Relaxed structures: Pm-3m Ca3SnO(110) on Fd-3m Ge(110)

2 cells of Ca3SnO(110) on 3 of Ge(110), with [1-10] along [1-1-2]; the film is strained by +1.9% and +1.9% in the plane and −0.7% along its normal. The learned potential PET-MAD placed the film on the substrate, for up to three pairs of terminations. DFT then relaxed up to 6 Å on each side of the interface, with the rest of the substrate held and the rest of the film rigid, and the same atoms of each slab alone.

The interface (42 Ca, 66 Ge, 6 H, 14 O and 14 Sn atoms), relaxed in r2SCAN+rVV10:
142
Lattice="4.0008 5.658 0 -8.0016 5.658 0 0 0 60.48" pbc="T T F"
H 0.011 1.942 7.34
H -6 5.136 7.337
H -1.999 5.136 7.337
H 2.002 5.136 7.337
H -3.99 7.6 7.34
H 0.011 7.6 7.34
Ge -3.997 2.852 8.582
Ge 0.004 2.852 8.582
Ge -1.997 4.229 8.582
Ge 2.004 4.229 8.582
Ge -3.997 8.509 8.582
Ge -1.997 9.887 8.582
Ge 0.004 1.418 10.553
Ge -5.998 5.659 10.554
Ge -1.997 5.659 10.554
Ge 2.004 5.659 10.554
Ge -3.997 7.076 10.553
Ge 0.004 7.076 10.553
Ge -3.999 2.829 12.556
Ge 0.002 2.829 12.556
Ge -5.999 4.246 12.556
Ge -1.998 4.246 12.556
Ge 2.003 4.246 12.556
Ge -3.999 8.487 12.556
Ge 0 1.415 14.557
Ge -6.001 5.658 14.557
Ge -2 5.658 14.557
Ge 2 5.658 14.557
Ge -4.001 7.072 14.557
Ge 0 7.072 14.557
Ge -4.001 2.829 16.557
Ge 0 2.829 16.557
Ge -6.001 4.244 16.557
Ge -2 4.244 16.557
Ge 2 4.244 16.557
Ge -4.001 8.487 16.557
Ge 0 1.415 18.558
Ge -6.001 5.658 18.558
Ge -2 5.658 18.558
Ge 2 5.658 18.558
Ge -4.001 7.072 18.558
Ge 0 7.072 18.558
Ge -4.001 2.829 20.558
Ge 0 2.829 20.558
Ge -6.001 4.244 20.558
Ge -2 4.244 20.558
Ge 2 4.244 20.558
Ge -4.001 8.487 20.558
Ge 0 1.415 22.558
Ge -6.001 5.658 22.558
Ge -2 5.658 22.558
Ge 2 5.658 22.558
Ge -4.001 7.072 22.558
Ge 0 7.072 22.558
Ge -0.002 2.825 24.544
Ge 1.996 4.239 24.546
Ge -1.997 4.257 24.546
Ge -4.011 8.489 24.55
Ge -3.998 2.838 24.593
Ge -6.002 4.246 24.606
Ge 0.049 1.38 26.51
Ge -1.985 5.695 26.509
Ge 1.962 5.757 26.494
Ge -4.016 7.075 26.521
Ge -5.962 5.592 26.697
Ge -0.024 7.178 26.679
Ge 1.939 3.873 28.004
Ge -0.085 2.787 28.519
Ge -1.888 4.426 28.557
Ge -4.062 8.373 28.641
Ge -3.751 2.894 28.823
Ge -1.999 9.875 28.882
Ca 3.365 5.868 29.676
Ca -1.993 6.951 30.015
Ca -0.525 4.107 31.252
Sn 0.959 7.235 31.311
Ca -4.993 7.321 31.395
Sn -2.727 10.081 31.642
O -2.995 6.121 31.754
O 1.242 2.991 31.913
Ca -3.772 4.486 33.008
Ca 2.216 4.448 33.193
Ca 0.256 1.621 33.27
Ca -1.866 7.247 33.278
Sn -0.798 4.478 34.887
O 3.2 5.91 34.905
Ca 1.19 7.352 34.921
O -0.779 8.722 34.944
Ca -2.732 10.144 34.947
Sn -4.781 7.344 34.97
Ca 0.218 1.671 36.589
Ca -3.783 4.5 36.589
Ca 2.218 4.5 36.589
Ca -1.783 7.329 36.589
O 1.218 3.085 38.278
Ca -0.782 4.5 38.278
O -2.783 5.914 38.278
Ca -4.783 7.329 38.278
Sn 1.218 7.329 38.278
Sn -2.783 10.158 38.278
Ca 0.218 1.671 39.966
Ca -3.783 4.5 39.966
Ca 2.218 4.5 39.966
Ca -1.783 7.329 39.966
Sn -0.782 4.5 41.654
O 3.219 5.914 41.654
Sn -4.783 7.329 41.654
Ca 1.218 7.329 41.654
O -0.782 8.743 41.654
Ca -2.783 10.158 41.654
Ca 0.218 1.671 43.342
Ca -3.783 4.5 43.342
Ca 2.218 4.5 43.342
Ca -1.783 7.329 43.342
O 1.218 3.085 45.031
Ca -0.782 4.5 45.031
O -2.783 5.914 45.031
Ca -4.783 7.329 45.031
Sn 1.218 7.329 45.031
Sn -2.783 10.158 45.031
Ca 0.218 1.671 46.719
Ca -3.783 4.5 46.719
Ca 2.218 4.5 46.719
Ca -1.783 7.329 46.719
Sn -0.808 4.468 48.373
O 3.217 5.914 48.363
Sn -4.809 7.297 48.373
Ca 1.24 7.363 48.393
O -0.784 8.743 48.363
Ca -2.761 10.192 48.393
Ca 2.17 4.435 49.928
Ca -1.831 7.264 49.928
Ca 0.161 1.59 50.316
Ca -3.84 4.419 50.316
O 1.336 3.263 51.74
O -2.665 6.092 51.74
Sn 1.165 7.261 51.725
Sn -2.836 10.09 51.725
Ca -0.818 4.452 51.752
Ca -4.819 7.281 51.752
Ca 2.401 4.768 53.089
Ca -1.6 7.597 53.089

The strained slab of Pm-3m Ca3SnO(110) alone (42 Ca, 14 O and 14 Sn atoms), relaxed in r2SCAN+rVV10:
70
Lattice="4.0008 5.658 0 -8.0016 5.658 0 0 0 36" pbc="T T F"
Ca 2.389 4.811 6.571
Ca -1.612 7.638 6.57
O 1.331 3.318 7.927
Ca -0.825 4.503 7.925
O -2.669 6.146 7.927
Ca -4.827 7.333 7.925
Sn 1.159 7.314 7.921
Sn -2.841 10.143 7.92
Ca 0.155 1.649 9.343
Ca -3.844 4.48 9.342
Ca 2.155 4.477 9.723
Ca -1.845 7.307 9.723
Sn -0.828 4.501 11.252
O 3.199 5.952 11.278
Sn -4.829 7.33 11.252
Ca 1.221 7.399 11.265
O -0.802 8.781 11.279
Ca -2.78 10.228 11.264
Ca 0.203 1.714 12.936
Ca -3.798 4.543 12.936
Ca 2.203 4.543 12.936
Ca -1.798 7.372 12.936
O 1.203 3.128 14.625
Ca -0.798 4.543 14.625
O -2.798 5.957 14.625
Ca -4.798 7.372 14.625
Sn 1.203 7.372 14.625
Sn -2.798 10.201 14.625
Ca 0.203 1.714 16.313
Ca -3.798 4.543 16.313
Ca 2.203 4.543 16.313
Ca -1.798 7.372 16.313
Sn -0.798 4.543 18.001
O 3.203 5.957 18.001
Sn -4.798 7.372 18.001
Ca 1.203 7.372 18.001
O -0.798 8.786 18.001
Ca -2.798 10.201 18.001
Ca 0.203 1.714 19.69
Ca -3.798 4.543 19.69
Ca 2.203 4.543 19.69
Ca -1.798 7.372 19.69
O 1.203 3.128 21.378
Ca -0.798 4.543 21.378
O -2.798 5.957 21.378
Ca -4.798 7.372 21.378
Sn 1.203 7.372 21.378
Sn -2.798 10.201 21.378
Ca 0.203 1.714 23.066
Ca -3.798 4.543 23.066
Ca 2.203 4.543 23.066
Ca -1.798 7.372 23.066
Sn -0.823 4.511 24.72
O 3.202 5.957 24.71
Sn -4.824 7.34 24.72
Ca 1.225 7.407 24.74
O -0.799 8.786 24.71
Ca -2.776 10.236 24.74
Ca 2.155 4.478 26.275
Ca -1.846 7.307 26.275
Ca 0.145 1.633 26.663
Ca -3.855 4.462 26.663
O 1.32 3.306 28.087
Ca -0.834 4.495 28.099
O -2.68 6.135 28.087
Ca -4.834 7.324 28.099
Sn 1.15 7.304 28.072
Sn -2.851 10.133 28.072
Ca 2.386 4.811 29.436
Ca -1.615 7.64 29.436
